Relaxed point defects in Sc2TiN3 (I4/mmm)

Each is one defect in a periodic cell, named by the atoms that it adds and removes. Nearby atoms may have rearranged, and its site needn't be the most stable one. Unless it was free, the lattice is the bulk crystal's, which may come from another functional.

One N vacancy (N26Sc18Ti9), relaxed in r2SCAN:
53
Lattice="-4.6758 -4.6758 -6.5818 -4.6758 4.6758 -6.5818 4.6758 4.6758 -6.5818" pbc="T T T"
Sc -4.676 1.563 -15.335
Sc -1.551 1.551 -15.343
N -3.118 3.118 -15.264
Sc -1.563 4.676 -15.335
N -4.676 1.566 -13.164
N -1.553 1.553 -13.164
Ti -3 3 -13.164
N -1.566 4.676 -13.164
N -3.118 3.118 -11.063
N -6.233 0 -11.033
N -3.119 0 -11.033
N 0 0 -10.979
Sc -4.676 1.563 -10.992
Sc -1.551 1.551 -10.985
N 0 3.119 -11.033
Sc -1.563 4.676 -10.992
N 0 6.233 -11.033
Sc -3.125 -3.125 -8.761
Sc -3.113 0 -8.753
Sc 0 0 -8.769
Sc -3.125 3.125 -8.761
Sc 0 3.113 -8.753
Sc 3.125 3.125 -8.761
N -4.676 -1.557 -8.713
N -1.558 -1.558 -8.682
N -4.676 1.557 -8.713
N -1.558 1.558 -8.682
N 1.558 1.558 -8.682
N -1.557 4.676 -8.713
N 1.557 4.676 -8.713
N -3.122 -3.122 -6.582
Ti -1.676 -1.676 -6.582
Ti -4.676 -1.517 -6.582
N -3.11 0 -6.582
Ti -4.676 1.517 -6.582
Ti -1.676 1.676 -6.582
Ti 1.676 1.676 -6.582
N -3.122 3.122 -6.582
N 0 3.11 -6.582
N 3.122 3.122 -6.582
Ti -1.517 4.676 -6.582
Ti 1.517 4.676 -6.582
N -1.558 -1.558 -4.481
N -1.558 1.558 -4.481
N 1.558 1.558 -4.481
Sc -3.125 -3.125 -4.403
Sc -3.113 0 -4.41
Sc 0 0 -4.394
Sc -3.125 3.125 -4.403
Sc 0 3.113 -4.41
Sc 3.125 3.125 -4.403
N 0 0 -2.185
Ti 0 0 0
